Relaxed point defects in TaRu7 (P-6m2)

Each is one defect in a periodic cell, named by the atoms that it adds and removes. Nearby atoms may have rearranged, and its site needn't be the most stable one. Unless it was free, the lattice is the bulk crystal's, which may come from another functional.

Ti in place of one Ta atom (Ru42Ta5Ti), relaxed in r2SCAN:
48
Lattice="8.1999 4.7342 0 -8.1999 4.7342 0 2.7333 4.7342 8.6611" pbc="T T T"
Ti 0 0 0
Ru -4.129 2.384 0
Ru -1.335 2.368 0.002
Ru 4.129 2.384 0
Ru -5.482 4.706 0.002
Ta -2.733 4.734 0.001
Ru 0 4.701 0
Ru -1.383 7.128 0.002
Ru 2.732 3.112 2.162
Ru 0 3.152 2.164
Ru -6.809 5.537 2.159
Ru -4.139 5.544 2.164
Ru -1.329 5.546 2.164
Ru 1.329 5.546 2.162
Ru 4.139 5.544 2.162
Ru 6.809 5.537 2.159
Ru 5.468 7.846 2.164
Ru -2.73 7.892 2.164
Ru 0 7.862 2.159
Ru 2.73 7.892 2.164
Ru 1.343 2.381 4.331
Ta -2.733 4.734 4.331
Ru 0.002 4.704 4.332
Ta 2.733 4.734 4.321
Ru -4.075 7.118 4.332
Ru -1.392 7.118 4.329
Ru 1.39 7.115 4.331
Ru 4.073 7.114 4.332
Ru 6.86 7.114 4.329
Ru -2.733 9.441 4.331
Ru 2.731 9.438 4.329
Ta 0 9.468 4.34
Ru -1.328 5.544 6.497
Ru 1.342 5.537 6.502
Ru 4.124 5.537 6.502
Ru 0.001 7.846 6.499
Ru 5.465 7.846 6.497
Ru -2.737 7.892 6.498
Ru 2.733 7.886 6.498
Ru 8.203 7.892 6.498
Ru -1.405 10.278 6.499
Ru 1.404 10.28 6.499
Ru 4.063 10.28 6.497
Ru 2.733 12.596 6.502
Ru 4.068 7.102 8.66
Ru 8.215 9.44 8.66
Ta 5.467 9.468 8.66
Ru 4.117 11.862 8.66

Ti in place of one Ru atom (Ru41Ta6Ti), relaxed in r2SCAN:
48
Lattice="8.1999 4.7342 0 -8.1999 4.7342 0 2.7333 4.7342 8.6611" pbc="T T T"
Ta -0.003 0.015 0.003
Ta -2.719 4.729 0.003
Ta 2.722 4.724 0.003
Ru 2.765 3.115 2.166
Ti 0 3.156 2.165
Ru -6.782 5.517 2.164
Ru -4.129 5.54 2.165
Ru 4.129 5.54 2.165
Ru 6.782 5.517 2.166
Ru -1.346 5.571 2.166
Ru 1.346 5.571 2.164
Ru 5.435 7.849 2.164
Ru -2.733 7.89 2.158
Ru 0 7.857 2.165
Ru 2.733 7.89 2.172
Ta 2.719 4.729 4.328
Ru -4.07 7.111 4.331
Ru -1.39 7.122 4.331
Ru 1.388 7.123 4.337
Ru 4.07 7.109 4.337
Ru -2.74 9.437 4.331
Ru 2.742 9.438 4.337
Ta 0.003 9.483 4.328
Ta 5.478 9.459 4.328
Ru -0.004 4.721 4.35
Ru 6.847 7.105 4.35
Ru 9.557 7.111 4.35
Ru -1.338 5.546 6.502
Ru 1.335 5.542 6.496
Ru 4.134 5.537 6.489
Ru -2.733 7.89 6.496
Ru -0.005 7.854 6.489
Ru 2.733 7.89 6.526
Ru 5.467 7.853 6.496
Ru 8.2 7.89 6.466
Ru -1.4 10.271 6.502
Ru 1.399 10.276 6.496
Ru 4.071 10.28 6.489
Ru 2.738 12.588 6.502
Ru 1.377 7.111 8.641
Ru 4.086 7.105 8.641
Ru 2.737 9.455 8.641
Ru -2.727 9.437 8.66
Ru 8.192 9.438 8.655
Ru -1.337 11.843 8.655
Ru 6.803 11.845 8.66
Ru 1.345 11.858 8.655
Ru 4.124 11.857 8.66
